Relaxed structures: P-3m1 HfS2(0001) on F-43m AlSb(110)

12 cells of HfS2(0001) on 5 of AlSb(110), with [1-210] along [1-11]; the film is strained by +0.1% and −1.9% in the plane and +0.8% along its normal. The learned potential PET-MAD placed the film on the substrate, for up to three pairs of terminations. DFT then relaxed up to 6 Å on each side of the interface, with the rest of the substrate held and the rest of the film rigid, and the same atoms of each slab alone.

The strained slab of P-3m1 HfS2(0001) alone (48 Hf and 96 S atoms), relaxed in r2SCAN+rVV10:
144
Lattice="-8.7189 6.1652 0 -4.3594 -12.3304 0 0 0 34.56" pbc="T T F"
S -6.615 -9.061 6.959
S -3.346 -7.521 6.96
S -9.523 -7.007 6.959
S -6.253 -5.466 6.959
S -12.428 -4.95 6.959
S -2.983 -3.924 6.959
S -9.16 -3.409 6.96
S -5.888 -1.87 6.957
S -2.619 -0.329 6.957
S -8.797 0.186 6.958
S -5.526 1.729 6.957
S -8.431 3.783 6.958
Hf -4.548 -9.225 8.414
Hf -7.455 -7.171 8.412
Hf -4.184 -5.63 8.411
Hf -10.362 -5.118 8.41
Hf -7.093 -3.576 8.41
Hf -3.821 -2.034 8.413
Hf -9.998 -1.52 8.415
Hf -0.552 -0.492 8.41
Hf -6.727 0.02 8.406
Hf -3.458 1.563 8.408
Hf -9.633 2.077 8.409
Hf -6.365 3.617 8.413
S -5.758 -10.928 9.86
S -8.663 -8.874 9.86
S -5.394 -7.33 9.862
S -11.57 -6.817 9.861
S -2.124 -5.788 9.861
S -8.3 -5.277 9.86
S -5.031 -3.734 9.86
S -11.206 -3.222 9.863
S -1.76 -2.193 9.861
S -7.935 -1.679 9.86
S -4.668 -0.138 9.859
S -7.573 1.916 9.859
S -6.592 -9.023 12.858
S -3.322 -7.482 12.858
S -9.498 -6.968 12.858
S -6.229 -5.427 12.858
S -12.404 -4.913 12.858
S -2.959 -3.886 12.858
S -9.135 -3.372 12.858
S -5.865 -1.83 12.858
S -2.596 -0.289 12.858
S -8.771 0.225 12.858
S -5.502 1.766 12.858
S -8.408 3.821 12.858
Hf -4.53 -9.186 14.309
Hf -7.436 -7.131 14.309
Hf -4.166 -5.59 14.309
Hf -10.342 -5.076 14.309
Hf -7.073 -3.535 14.309
Hf -3.803 -1.993 14.309
Hf -9.979 -1.48 14.309
Hf -0.533 -0.452 14.309
Hf -6.709 0.062 14.309
Hf -3.44 1.603 14.309
Hf -9.616 2.117 14.309
Hf -6.346 3.658 14.309
S -5.733 -10.891 15.761
S -8.639 -8.836 15.761
S -5.37 -7.294 15.761
S -11.545 -6.781 15.761
S -2.1 -5.753 15.761
S -8.276 -5.239 15.761
S -5.006 -3.698 15.761
S -11.182 -3.184 15.761
S -1.737 -2.157 15.761
S -7.912 -1.643 15.761
S -4.643 -0.102 15.761
S -7.549 1.953 15.761
S -6.592 -9.023 18.788
S -3.322 -7.482 18.788
S -9.498 -6.968 18.788
S -6.229 -5.427 18.788
S -12.404 -4.913 18.788
S -2.959 -3.886 18.788
S -9.135 -3.372 18.788
S -5.865 -1.83 18.788
S -2.596 -0.289 18.788
S -8.771 0.225 18.788
S -5.502 1.766 18.788
S -8.408 3.821 18.788
Hf -4.53 -9.186 20.239
Hf -7.436 -7.131 20.239
Hf -4.166 -5.59 20.239
Hf -10.342 -5.076 20.239
Hf -7.073 -3.535 20.239
Hf -3.803 -1.993 20.239
Hf -9.979 -1.48 20.239
Hf -0.533 -0.452 20.239
Hf -6.709 0.062 20.239
Hf -3.44 1.603 20.239
Hf -9.616 2.117 20.239
Hf -6.346 3.658 20.239
S -5.733 -10.891 21.691
S -8.639 -8.836 21.691
S -5.37 -7.294 21.691
S -11.545 -6.781 21.691
S -2.1 -5.753 21.691
S -8.276 -5.239 21.691
S -5.006 -3.698 21.691
S -11.182 -3.184 21.691
S -1.737 -2.157 21.691
S -7.912 -1.643 21.691
S -4.643 -0.102 21.691
S -7.549 1.953 21.691
S -6.572 -8.993 24.7
S -3.302 -7.452 24.7
S -9.478 -6.938 24.7
S -6.209 -5.397 24.7
S -12.384 -4.883 24.7
S -2.939 -3.855 24.7
S -9.115 -3.342 24.7
S -5.845 -1.8 24.7
S -2.576 -0.259 24.7
S -8.752 0.255 24.7
S -5.482 1.796 24.7
S -8.388 3.851 24.7
Hf -4.509 -9.151 26.15
Hf -7.416 -7.096 26.15
Hf -4.146 -5.554 26.15
Hf -10.322 -5.04 26.15
Hf -7.052 -3.499 26.15
Hf -3.783 -1.958 26.15
Hf -9.959 -1.444 26.15
Hf -0.513 -0.417 26.15
Hf -6.689 0.097 26.15
Hf -3.419 1.638 26.15
Hf -9.595 2.152 26.15
Hf -6.326 3.694 26.15
S -5.716 -10.861 27.603
S -8.622 -8.806 27.603
S -5.353 -7.265 27.603
S -11.528 -6.751 27.603
S -2.083 -5.724 27.603
S -8.259 -5.21 27.603
S -4.989 -3.669 27.603
S -11.165 -3.155 27.603
S -1.72 -2.127 27.603
S -7.896 -1.614 27.603
S -4.626 -0.072 27.603
S -7.532 1.983 27.603
